Relaxed structures from a DFT study of self-trapped holes (a peroxide at charge +2) in amorphous In-Ga-Zn oxide (In:Ga:Zn = 10:1:1)

They can include metastable forms and reference structures, such as a clean host or a free molecule. Learned potentials proposed many of the starting structures, and made any amorphous part.

A periodic cell (Ga6In60O105Zn6, charge +2), relaxed in r2SCAN:
177
Lattice="13.3122 0 0 0 13.3122 0 0 0 13.3122" pbc="T T T"
In 12.063 8.81 0.256
Zn 7.142 5.944 0.442
In 2.193 2.793 0.484
O 2.892 0.734 0.624
O 9.979 8.147 0.696
In 10.04 3.635 0.786
O 9.099 5.537 0.814
O 1.19 11.713 0.846
In 7.606 12.66 0.763
O 6.434 4.095 0.921
In 8.024 8.867 0.926
O 5.828 9.236 0.917
O 11.038 1.678 1.115
O 3.639 4.185 1.069
O 3.374 8.112 1.109
O 6.222 0.96 1.232
In 2.65 6.149 1.182
Zn 5.164 11.019 1.228
In 12.431 12.197 1.245
Zn 12.956 1.945 1.35
Ga 7.328 2.519 1.381
In 1.959 9.74 1.368
O 8.113 10.787 1.515
O 11.818 4.649 1.575
O 12.44 7.381 1.774
O 12.071 10.27 1.817
In 10.608 6.522 1.966
O 3.488 11.065 2.127
O 7.125 7.268 2.207
O 0.277 0.344 2.334
O 1.204 2.888 2.379
In 2.28 12.861 2.392
O 8.907 2.924 2.47
In 5.067 7.998 2.463
In 5.259 4.343 2.691
O 8.219 13.288 2.726
In 10.019 1.102 2.972
O 1.513 5.976 2.958
O 4.241 6.176 2.969
O 5.893 11.835 3.095
O 11.149 12.646 3.057
O 6.426 2.622 3.207
In 13.113 4.204 3.271
O 1.494 9.106 3.354
In 5.798 0.634 3.455
In 0.117 7.563 3.532
In 7.979 11.311 3.512
O 3.656 0.682 3.615
O 9.618 6.393 3.783
Ga 7.818 6.61 3.759
In 11.364 10.506 3.758
O 11.818 2.382 3.966
O 9.408 9.785 3.954
In 2.424 2.428 4.204
O 3.897 3.863 4.161
Ga 2.87 5.442 4.23
O 4.868 9.056 4.205
In 4.265 11.01 4.175
In 12.763 0.346 4.336
O 6.928 5.1 4.314
In 8.044 3.19 4.481
O 12.44 5.846 4.466
O 2.302 11.733 4.468
O 12.321 8.885 4.8
O 9.229 1.401 4.945
O 1.357 4.207 4.858
O 12.827 11.589 4.92
O 1.205 1.06 5.143
O 7.385 7.866 5.129
In 1.044 10.109 5.169
O 6.239 0.83 5.514
In 10.644 5.736 5.518
O 7.761 11.387 5.582
O 9.534 4.023 5.787
O 3.183 6.37 5.805
In 8.946 9.308 5.917
In 2.832 13.229 5.87
In 11.013 2.392 5.995
In 4.287 8.139 5.962
O 6.386 7.352 6.071
In 8.131 0.16 6.191
O 4.608 11.697 6.186
O 11.882 0.496 6.297
O 3.33 1.918 6.337
In 0.429 5.364 6.297
O 2.611 9.334 6.435
O 7.151 3.205 6.467
In 6.485 5.279 6.462
O 10.107 7.442 6.671
O 10.537 10.619 6.743
In 5.292 2.308 6.777
O 11.965 4.296 6.796
O 0.285 7.337 6.812
In 11.919 8.661 6.961
In 12.291 11.859 7.01
O 0.204 10.105 7.209
In 6.455 10.841 7.293
O 4.879 4.385 7.378
O 9.738 1.597 7.642
Zn 2.069 2.679 7.568
Zn 3.249 5.346 7.599
O 5.04 9.215 7.665
O 2.16 12.448 7.708
O 1.477 4.441 7.85
O 8.048 9.514 7.777
In 3.497 10.839 7.823
In 8.664 3.352 7.955
O 7.52 12.629 7.967
O 7.896 5.41 8.067
In 1.479 8.418 8.141
In 9.673 6.444 8.618
O 5.332 1.494 8.728
O 2.882 6.807 8.805
In 9.652 10.471 8.777
In 12.324 4.453 8.95
O 11.747 6.499 8.899
O 11.403 9.394 8.915
O 12.551 12.716 8.971
O 5.207 11.689 9.088
Ga 6.223 13.275 9.107
In 11.082 0.99 9.155
O 10.173 4.309 9.189
O 2.261 1.866 9.286
O 12.636 2.41 9.36
O 2.831 9.63 9.37
In 1.297 13.171 9.428
In 4.44 8.118 9.52
O 6.254 7.094 9.718
O 7.772 3.113 9.888
O 10.172 12.303 9.922
In 6.746 5.076 9.97
O 0.661 7.991 10.142
In 4.129 2.279 10.285
O 9.438 7.66 10.286
In 11.848 8.02 10.413
O 8.246 10.486 10.403
O 4.858 4.389 10.473
O 0.326 4.74 10.642
In 7.494 8.55 10.583
O 7.125 0.053 10.715
O 9.993 1.797 10.8
In 1.806 6.263 10.788
O 0.942 11.363 10.79
In 0.868 2.646 10.894
Ga 9.527 3.7 10.86
In 12.129 11.543 10.897
Ga 8.562 12.208 10.915
O 5.53 9.348 11.056
In 4.84 11.327 11.181
O 3.822 13.244 11.248
O 0.875 0.617 11.323
In 1.773 9.452 11.32
Zn 7.418 1.914 11.408
O 8.354 5.13 11.391
O 3.234 7.711 11.355
O 11.646 9.712 11.707
O 2.856 3.082 11.819
O 5.545 2.257 11.983
O 10.826 4.085 12.193
O 11.701 6.843 12.23
In 9.564 6.652 12.264
O 3.237 10.643 12.387
In 2 12.517 12.38
O 7.657 7.71 12.544
In 10.389 0.897 12.597
In 4.813 4.261 12.577
O 9.025 12.629 12.628
O 11.893 12.758 12.633
In 4.75 8.205 12.698
In 12.738 4.999 12.758
O 1.44 5.733 12.874
In 4.794 0.636 13.023
O 0.211 2.942 13.034
O 5.801 12.043 13.023
O 0.83 8.963 13.139
O 8.468 2.193 13.156
O 5.257 6.243 13.182

A periodic cell (Ga6In60O105Zn6, charge +2), relaxed in HSE06:
177
Lattice="13.3122 0 0 0 13.3122 0 0 0 13.3122" pbc="T T T"
In 12.058 8.823 0.255
Zn 7.153 5.916 0.424
In 2.199 2.789 0.487
O 2.903 0.745 0.618
O 9.971 8.15 0.699
In 10.045 3.637 0.806
O 9.11 5.535 0.816
O 1.203 11.724 0.842
In 7.604 12.647 0.765
O 6.419 4.079 0.929
In 8.011 8.839 0.935
O 5.802 9.198 0.911
O 3.619 4.207 1.044
O 11.034 1.686 1.122
O 3.361 8.087 1.103
O 6.232 0.949 1.239
In 2.61 6.146 1.18
Zn 5.183 10.994 1.24
Zn 12.955 1.958 1.349
In 12.452 12.211 1.251
Ga 7.332 2.513 1.386
In 1.968 9.743 1.365
O 8.022 10.753 1.519
O 11.817 4.658 1.587
O 12.416 7.41 1.785
O 12.034 10.298 1.792
In 10.604 6.529 1.96
O 3.49 11.064 2.129
O 7.116 7.261 2.22
O 0.297 0.35 2.332
O 1.189 2.911 2.375
In 2.288 12.861 2.376
O 8.906 2.907 2.478
In 5.053 7.983 2.461
In 5.241 4.332 2.679
O 8.274 13.253 2.693
In 10.028 1.1 2.989
O 1.515 6.011 2.965
O 4.25 6.163 2.955
O 5.883 11.871 3.105
O 11.182 12.667 3.057
O 6.423 2.627 3.205
In 13.098 4.209 3.281
O 1.453 9.135 3.34
In 5.733 0.663 3.432
In 0.106 7.573 3.528
In 7.973 11.312 3.497
O 3.619 0.712 3.577
In 11.386 10.515 3.745
O 9.619 6.41 3.774
Ga 7.817 6.601 3.765
O 11.81 2.378 3.979
O 9.43 9.836 3.975
O 3.861 3.862 4.12
In 2.396 2.438 4.204
Ga 2.868 5.453 4.222
O 4.843 9.056 4.188
In 4.275 11.018 4.179
In 12.775 0.346 4.331
O 6.951 5.088 4.341
In 8.04 3.179 4.493
O 12.435 5.849 4.469
O 2.327 11.742 4.482
O 1.342 4.229 4.846
O 12.322 8.89 4.795
O 12.838 11.585 4.911
O 9.197 1.378 4.962
O 1.208 1.062 5.145
O 7.393 7.844 5.148
In 1.053 10.122 5.168
O 6.177 0.86 5.477
In 10.636 5.73 5.503
O 7.715 11.375 5.551
O 9.549 4.014 5.758
O 3.207 6.392 5.781
In 8.958 9.319 5.912
In 2.818 13.234 5.884
In 11.013 2.382 6.003
O 6.388 7.334 6.04
In 4.294 8.154 5.956
In 8.029 0.127 6.106
O 4.613 11.677 6.194
O 11.889 0.486 6.268
O 3.341 1.908 6.337
In 0.412 5.356 6.306
O 2.608 9.336 6.436
O 7.174 3.185 6.497
In 6.521 5.273 6.476
O 10.123 7.427 6.667
In 5.292 2.323 6.795
O 11.963 4.301 6.812
O 0.28 7.328 6.834
O 10.538 10.62 6.76
In 11.929 8.663 6.942
In 12.275 11.865 6.995
O 0.194 10.115 7.195
O 4.889 4.396 7.332
In 6.448 10.834 7.297
Zn 2.085 2.673 7.582
Zn 3.258 5.37 7.571
O 9.838 1.673 7.685
O 5.038 9.207 7.664
O 8.057 9.546 7.749
O 2.19 12.458 7.73
O 1.509 4.443 7.812
In 3.5 10.834 7.823
O 7.477 12.657 7.91
In 8.681 3.349 7.983
O 7.915 5.406 8.082
In 1.484 8.416 8.134
In 9.695 6.447 8.62
O 5.33 1.492 8.737
O 2.886 6.817 8.806
In 9.666 10.444 8.784
O 11.751 6.475 8.937
O 11.374 9.324 8.89
In 12.311 4.443 8.966
O 12.549 12.728 8.963
O 5.215 11.678 9.103
Ga 6.217 13.268 9.103
In 11.114 1.008 9.191
O 10.172 4.323 9.221
O 2.275 1.861 9.299
O 12.661 2.424 9.388
O 2.827 9.627 9.359
In 1.286 13.169 9.428
In 4.434 8.118 9.523
O 6.248 7.097 9.732
O 7.799 3.122 9.911
O 10.19 12.27 9.936
In 6.774 5.09 9.996
O 0.663 8.007 10.139
In 4.138 2.272 10.296
O 9.413 7.642 10.284
In 11.858 8.012 10.414
O 8.248 10.47 10.389
O 4.907 4.355 10.477
O 0.346 4.74 10.636
In 7.486 8.544 10.599
O 7.156 0.045 10.686
O 10.029 1.794 10.829
In 1.784 6.286 10.788
O 0.926 11.369 10.792
In 0.891 2.648 10.899
Ga 9.535 3.699 10.883
In 12.127 11.557 10.926
Ga 8.575 12.188 10.913
O 5.519 9.336 11.07
In 4.837 11.315 11.191
O 0.897 0.617 11.319
In 1.765 9.463 11.316
O 3.836 13.228 11.266
Zn 7.413 1.903 11.408
O 8.357 5.128 11.424
O 3.221 7.715 11.352
O 11.661 9.707 11.693
O 2.869 3.081 11.823
O 5.54 2.236 11.996
O 10.829 4.081 12.22
O 11.691 6.842 12.227
In 9.566 6.66 12.264
O 3.219 10.653 12.365
In 2.008 12.517 12.371
O 7.674 7.717 12.545
In 10.368 0.891 12.624
In 4.811 4.248 12.57
O 9.01 12.625 12.629
In 12.733 4.994 12.745
In 4.74 8.169 12.694
O 11.879 12.763 12.652
O 1.407 5.765 12.871
In 4.798 0.623 13.03
O 0.233 2.951 13.03
O 5.797 12.039 13.032
O 5.29 6.222 13.125
O 0.824 8.998 13.142
O 8.471 2.197 13.162

A periodic cell (Ga6In60O105Zn6), relaxed in r2SCAN:
177
Lattice="13.3122 0 0 0 13.3122 0 0 0 13.3122" pbc="T T T"
O 5.25 6.313 0.019
In 12.079 8.818 0.281
In 2.228 2.791 0.435
Zn 7.145 6.003 0.541
O 2.902 0.728 0.591
O 9.99 8.166 0.728
In 7.583 12.68 0.73
In 10.01 3.627 0.778
O 9.106 5.549 0.792
O 6.442 4.123 0.925
O 1.185 11.686 0.872
In 8.033 8.906 0.956
O 5.831 9.251 0.971
O 6.188 0.974 1.143
O 11.028 1.667 1.108
O 3.655 4.179 1.091
In 2.661 6.135 1.166
O 3.373 8.094 1.164
Zn 5.139 11.04 1.22
In 12.39 12.183 1.24
Zn 12.968 1.922 1.304
Ga 7.302 2.517 1.365
In 1.99 9.728 1.37
O 8.159 10.832 1.523
O 11.816 4.621 1.557
O 12.463 7.387 1.775
O 12.037 10.274 1.848
In 10.654 6.494 1.94
O 3.492 11.055 2.163
O 0.227 0.311 2.3
O 1.216 2.837 2.33
O 7.177 7.324 2.251
In 2.265 12.862 2.41
O 8.86 2.934 2.466
In 5.08 7.967 2.491
O 8.151 0.017 2.716
In 5.269 4.376 2.744
O 1.468 5.885 2.885
In 9.971 1.139 2.966
O 4.202 6.179 3.045
O 5.898 11.801 3.127
O 11.068 12.644 3.075
O 6.367 2.599 3.158
In 13.111 4.16 3.247
O 1.522 9.072 3.361
In 5.815 0.604 3.452
In 0.147 7.535 3.526
In 8.005 11.343 3.529
O 3.687 0.646 3.573
O 9.71 6.323 3.755
Ga 7.915 6.631 3.772
In 11.333 10.494 3.798
O 11.768 2.363 3.95
O 9.377 9.76 3.987
In 2.428 2.364 4.193
O 3.877 3.847 4.193
O 6.929 5.104 4.186
Ga 2.771 5.358 4.191
In 4.282 10.928 4.205
In 12.685 0.337 4.312
O 4.893 8.951 4.303
O 12.488 5.849 4.454
O 2.323 11.655 4.483
In 7.872 3.148 4.561
O 1.274 4.063 4.818
O 12.354 8.884 4.793
O 9.203 1.442 4.942
O 12.807 11.59 4.92
O 1.212 0.897 4.969
In 1.031 10.084 5.171
O 7.584 7.495 5.367
O 6.387 1.057 5.497
In 10.682 5.694 5.527
O 7.761 11.482 5.578
O 9.408 4.041 5.817
O 2.624 6.321 5.751
In 8.923 9.075 5.903
In 2.794 13.164 5.883
In 10.963 2.423 5.98
In 4.157 7.981 6
In 0.534 5.426 6.242
O 4.627 11.725 6.174
In 8.18 0.183 6.263
O 11.836 0.513 6.319
O 3.287 1.834 6.25
In 6.826 5.745 6.368
O 6.897 3.561 6.547
O 2.593 9.289 6.46
O 11.928 4.301 6.687
O 10.201 7.399 6.721
O 10.561 10.575 6.713
In 5.219 2.336 6.818
O 0.182 7.343 6.94
O 5.038 6.406 6.962
In 11.919 8.718 6.97
In 12.303 11.871 7.017
O 0.223 10.138 7.21
In 6.486 10.831 7.26
O 9.628 1.587 7.617
Zn 2.241 2.833 7.625
Zn 3.413 5.425 7.56
O 5.08 9.231 7.607
O 8.077 9.502 7.747
O 2.183 12.385 7.733
In 3.548 10.797 7.826
In 8.601 3.411 7.907
O 1.19 4.41 7.917
O 4.074 3.705 8.037
O 7.531 12.589 8.005
O 8.002 5.521 8.109
In 1.459 8.408 8.181
O 5.389 1.454 8.732
In 9.794 6.414 8.7
In 9.663 10.479 8.736
In 12.466 4.413 8.846
O 2.825 6.779 8.823
O 11.444 9.448 8.958
O 12.595 12.71 8.976
In 11.069 0.985 9.106
O 10.246 4.226 9.102
O 11.807 6.442 9.052
O 5.22 11.65 9.112
Ga 6.216 13.234 9.143
O 2.262 1.843 9.304
O 12.599 2.373 9.394
O 2.886 9.584 9.384
In 4.488 8.031 9.454
In 1.375 13.173 9.451
O 6.36 7.165 9.71
O 7.767 3.185 9.859
O 10.188 12.319 9.881
In 4.183 2.711 10.011
In 6.881 5.187 10.013
O 0.674 7.985 10.189
O 9.492 7.726 10.31
O 8.274 10.524 10.382
In 11.872 8.042 10.452
O 4.984 4.66 10.598
In 7.536 8.606 10.613
O 7.141 0.07 10.736
O 0.339 4.697 10.669
O 9.94 1.76 10.758
Ga 9.639 3.684 10.797
In 1.824 6.21 10.773
O 0.987 11.314 10.826
In 0.898 2.608 10.87
In 12.166 11.538 10.868
Ga 8.591 12.245 10.896
O 5.551 9.31 11.063
In 4.804 11.234 11.197
O 0.858 0.583 11.341
O 8.544 5.17 11.312
O 3.278 7.636 11.341
In 1.815 9.39 11.345
O 3.719 13.029 11.286
Zn 7.413 1.959 11.359
O 11.658 9.734 11.742
O 5.511 2.301 11.848
O 2.904 3.175 11.755
O 10.885 3.954 12.199
In 9.584 6.719 12.286
O 11.712 6.832 12.273
In 1.97 12.481 12.416
O 3.298 10.431 12.506
In 10.401 0.918 12.571
In 4.865 4.297 12.636
O 7.677 7.735 12.569
O 9.042 12.638 12.625
O 11.886 12.747 12.618
In 12.752 4.96 12.724
In 4.705 8.258 12.727
In 4.778 0.66 12.873
O 1.44 5.731 12.875
O 0.245 2.91 13.009
O 5.79 12.035 13.008
O 8.451 2.213 13.133
O 0.834 8.944 13.164

A periodic cell (Ga6In60O105Zn6, charge +1, net moment 1 μB), relaxed in r2SCAN:
177
Lattice="13.3122 0 0 0 13.3122 0 0 0 13.3122" pbc="T T T"
In 12.057 8.827 0.208
In 2.235 2.77 0.42
Zn 7.14 5.953 0.445
O 2.951 0.722 0.614
O 9.992 8.169 0.706
In 10.012 3.654 0.818
O 9.094 5.564 0.832
In 7.575 12.598 0.811
O 6.432 4.096 0.9
O 1.2 11.705 0.88
In 8.014 8.849 0.959
O 5.82 9.224 0.958
O 6.244 0.935 1.137
O 11.039 1.717 1.124
O 3.649 4.184 1.052
In 2.653 6.127 1.15
O 3.365 8.091 1.14
Zn 5.093 11.005 1.194
Zn 12.976 1.938 1.286
In 12.425 12.202 1.26
Ga 7.313 2.504 1.375
In 1.953 9.721 1.377
O 11.821 4.667 1.554
O 8.182 10.752 1.593
O 12.461 7.421 1.749
O 12.028 10.278 1.806
In 10.65 6.531 1.952
O 7.119 7.254 2.224
O 3.473 11.022 2.171
O 0.271 0.344 2.311
O 1.243 2.856 2.307
In 2.293 12.856 2.427
O 8.854 2.895 2.498
In 5.058 7.978 2.503
In 5.282 4.344 2.714
O 8.166 13.278 2.773
O 1.463 5.91 2.878
In 9.989 1.127 2.971
O 4.209 6.162 3
O 6.348 2.549 3.136
O 5.879 11.764 3.104
O 11.122 12.66 3.053
In 13.115 4.166 3.221
O 1.467 9.102 3.376
In 5.878 0.55 3.496
In 0.122 7.549 3.518
O 3.73 0.618 3.635
In 7.973 11.292 3.577
O 9.657 6.334 3.743
Ga 7.842 6.483 3.715
In 11.341 10.52 3.754
O 11.821 2.412 3.924
In 2.464 2.387 4.13
O 9.417 9.787 4.128
O 3.89 3.859 4.176
O 6.907 4.967 4.208
Ga 2.785 5.373 4.159
In 4.253 10.929 4.209
In 12.742 0.381 4.309
O 4.854 8.951 4.317
O 12.458 5.856 4.429
O 2.287 11.667 4.479
In 7.825 2.938 4.649
O 1.289 4.073 4.791
O 12.295 8.902 4.81
O 1.286 0.949 4.963
O 9.347 1.339 4.986
O 12.756 11.622 4.957
In 0.981 10.116 5.198
O 7.421 7.387 5.287
O 6.592 1.083 5.473
In 10.634 5.624 5.463
O 7.652 11.44 5.58
O 2.661 6.323 5.727
O 9.404 3.961 5.815
In 8.75 8.869 5.855
In 2.814 13.182 5.872
In 11.039 2.44 5.979
In 4.137 7.985 6.022
In 0.52 5.416 6.193
O 4.589 11.789 6.164
O 12.12 0.698 6.335
O 3.329 1.888 6.316
In 6.73 5.654 6.356
In 8.68 13.223 6.388
O 2.573 9.341 6.467
O 6.891 3.531 6.628
O 10.14 7.356 6.617
O 11.933 4.355 6.699
In 5.333 2.175 6.804
O 0.305 7.363 6.828
In 11.939 8.537 6.943
O 5 6.406 7.046
O 10.225 11.799 6.975
In 12.314 12.01 7.062
O 0.092 10.141 7.215
In 6.472 10.846 7.245
Zn 3.316 5.444 7.537
Zn 2.19 2.82 7.609
O 5.068 9.253 7.588
O 9.744 1.622 7.664
O 8.102 9.506 7.688
O 2.152 12.414 7.723
In 3.547 10.843 7.827
In 8.653 3.417 7.914
O 1.254 4.449 7.876
O 4.08 3.695 7.99
O 7.989 5.529 8.072
O 7.594 12.536 8.051
In 1.46 8.468 8.172
In 9.758 6.472 8.642
O 5.402 1.403 8.745
O 11.14 9.42 8.673
In 9.538 10.753 8.654
In 12.446 4.502 8.846
O 2.798 6.817 8.822
O 11.812 6.591 8.858
O 12.615 12.791 9.045
O 5.236 11.66 9.101
In 11.099 1.042 9.194
O 10.246 4.341 9.156
Ga 6.293 13.209 9.17
O 2.264 1.869 9.29
O 12.62 2.465 9.399
In 4.489 8.051 9.443
O 2.892 9.628 9.381
In 1.393 13.194 9.477
O 6.356 7.173 9.724
O 7.794 3.188 9.846
In 6.864 5.183 9.973
In 4.174 2.56 10.06
O 0.61 8.086 10.136
O 10.216 12.41 10.057
O 9.495 7.679 10.326
In 11.775 8.162 10.332
O 8.248 10.556 10.365
O 4.95 4.56 10.451
O 0.316 4.775 10.641
In 7.557 8.613 10.617
O 7.175 0.086 10.781
O 9.994 1.859 10.826
Ga 9.611 3.75 10.836
In 1.766 6.306 10.76
O 0.994 11.379 10.834
In 0.877 2.667 10.876
In 12.176 11.671 10.937
Ga 8.6 12.23 11.007
O 5.552 9.315 11.057
In 4.813 11.245 11.183
O 3.242 7.698 11.325
In 1.799 9.451 11.329
O 3.775 13.087 11.272
O 0.919 0.641 11.371
Zn 7.441 1.988 11.372
O 8.424 5.153 11.394
O 11.65 9.804 11.647
O 2.906 3.173 11.75
O 5.524 2.298 11.853
O 10.834 4.154 12.229
O 11.728 6.928 12.191
In 9.607 6.668 12.286
In 2.021 12.508 12.431
O 3.281 10.512 12.488
In 10.351 0.933 12.623
In 4.833 4.277 12.564
O 7.688 7.723 12.555
In 12.743 5.038 12.731
In 4.709 8.237 12.705
O 9.051 12.612 12.729
O 11.912 12.841 12.676
In 4.838 0.638 12.901
O 1.423 5.791 12.85
O 0.242 2.97 13.001
O 5.81 11.994 13.011
O 8.477 2.243 13.137
O 0.814 8.991 13.135
O 5.258 6.266 13.175

A periodic cell (Ga6In60O105Zn6, charge +1, net moment 1 μB), relaxed in HSE06:
177
Lattice="13.3122 0 0 0 13.3122 0 0 0 13.3122" pbc="T T T"
In 12.049 8.836 0.214
In 2.239 2.775 0.419
Zn 7.147 5.932 0.449
O 2.953 0.739 0.614
O 9.98 8.168 0.718
In 10.017 3.648 0.812
O 9.103 5.557 0.813
In 7.586 12.587 0.808
O 6.416 4.081 0.904
O 1.212 11.719 0.878
O 3.628 4.217 1.015
In 8.004 8.83 0.977
O 5.802 9.186 0.964
O 6.259 0.92 1.144
O 11.039 1.715 1.116
In 2.612 6.128 1.131
O 3.358 8.07 1.13
Zn 5.133 10.985 1.231
Zn 12.976 1.946 1.281
In 12.445 12.214 1.27
Ga 7.32 2.497 1.373
In 1.969 9.73 1.368
O 11.816 4.671 1.554
O 8.105 10.728 1.617
O 12.427 7.444 1.763
O 11.989 10.305 1.794
In 10.64 6.524 1.94
O 7.115 7.238 2.239
O 3.478 11.024 2.171
O 0.292 0.347 2.317
O 1.228 2.872 2.297
In 2.305 12.859 2.409
O 8.863 2.885 2.486
In 5.045 7.962 2.508
In 5.274 4.333 2.709
O 8.211 13.267 2.735
O 1.456 5.938 2.863
In 9.998 1.131 2.978
O 4.219 6.151 2.987
O 6.355 2.552 3.119
O 5.87 11.795 3.124
O 11.15 12.683 3.06
In 13.103 4.176 3.216
O 1.432 9.132 3.359
In 5.84 0.573 3.489
In 0.114 7.564 3.503
O 3.704 0.64 3.613
In 7.98 11.327 3.585
O 9.659 6.316 3.734
Ga 7.841 6.444 3.717
In 11.354 10.531 3.751
O 11.82 2.415 3.928
In 2.434 2.393 4.129
O 3.851 3.856 4.125
Ga 2.776 5.386 4.136
O 6.902 4.943 4.226
O 9.431 9.837 4.174
In 4.252 10.94 4.212
In 12.759 0.388 4.31
O 4.822 8.954 4.304
O 12.459 5.869 4.428
O 2.301 11.685 4.491
In 7.809 2.92 4.662
O 1.273 4.093 4.765
O 12.303 8.908 4.808
O 1.284 0.97 4.999
O 9.332 1.334 4.993
O 12.761 11.625 4.954
In 0.993 10.137 5.192
O 7.45 7.348 5.294
O 6.55 1.131 5.431
In 10.639 5.606 5.454
O 7.642 11.543 5.559
O 2.633 6.351 5.687
O 9.412 3.95 5.816
In 8.788 8.806 5.837
In 2.816 13.202 5.883
In 11.035 2.436 5.971
In 4.129 7.999 6.022
In 0.517 5.428 6.174
O 4.587 11.79 6.162
O 12.1 0.692 6.315
O 3.358 1.901 6.339
In 6.724 5.64 6.372
In 8.734 13.214 6.416
O 2.568 9.347 6.473
O 10.173 7.329 6.618
O 6.903 3.521 6.657
O 11.946 4.353 6.694
In 5.355 2.149 6.821
O 0.29 7.346 6.889
In 11.957 8.546 6.921
O 4.978 6.394 6.985
O 10.24 11.802 7.017
In 12.314 12.021 7.054
O 0.088 10.156 7.197
In 6.489 10.866 7.201
Zn 3.264 5.474 7.524
Zn 2.144 2.776 7.607
O 5.08 9.274 7.577
O 8.123 9.543 7.609
O 9.764 1.626 7.676
O 2.187 12.43 7.741
O 1.299 4.458 7.827
In 3.566 10.85 7.832
In 8.663 3.413 7.925
O 4.126 3.72 7.996
O 7.561 12.556 8.024
O 7.992 5.529 8.085
In 1.465 8.483 8.174
In 9.77 6.453 8.656
O 11.141 9.373 8.653
In 9.56 10.709 8.654
O 5.404 1.4 8.762
In 12.454 4.496 8.839
O 2.804 6.844 8.833
O 11.804 6.552 8.915
O 12.616 12.8 9.038
O 10.254 4.321 9.147
O 5.229 11.656 9.13
In 11.121 1.051 9.2
Ga 6.285 13.194 9.178
O 2.276 1.865 9.297
O 12.648 2.471 9.384
O 2.889 9.636 9.373
In 4.481 8.077 9.454
In 1.38 13.191 9.474
O 6.335 7.177 9.734
O 7.833 3.189 9.868
In 6.879 5.191 9.986
In 4.177 2.518 10.096
O 0.609 8.106 10.136
O 10.234 12.379 10.059
O 9.479 7.683 10.31
In 11.776 8.152 10.334
O 8.255 10.537 10.337
O 4.998 4.498 10.444
O 0.342 4.772 10.618
In 7.543 8.609 10.627
O 7.199 0.073 10.766
O 10.046 1.847 10.837
Ga 9.622 3.739 10.833
In 1.746 6.337 10.758
O 0.975 11.386 10.835
In 0.892 2.667 10.875
In 12.171 11.67 10.955
Ga 8.613 12.21 10.99
O 5.542 9.314 11.081
In 4.807 11.243 11.205
O 3.229 7.714 11.332
In 1.787 9.464 11.334
O 3.79 13.088 11.301
O 0.935 0.642 11.36
Zn 7.429 1.975 11.372
O 8.454 5.171 11.372
O 11.661 9.792 11.639
O 2.911 3.165 11.75
O 5.516 2.27 11.879
O 10.842 4.136 12.231
O 11.71 6.926 12.193
In 9.601 6.689 12.28
In 2.023 12.511 12.422
O 3.249 10.538 12.47
In 10.343 0.917 12.632
In 4.836 4.266 12.552
O 7.707 7.749 12.555
In 12.733 5.029 12.702
In 4.715 8.2 12.704
O 9.042 12.601 12.718
O 11.904 12.829 12.691
O 1.385 5.822 12.834
In 4.839 0.622 12.931
O 0.26 2.978 12.989
O 5.808 11.986 13.03
O 8.482 2.243 13.131
O 5.301 6.247 13.114
O 0.804 9.022 13.146
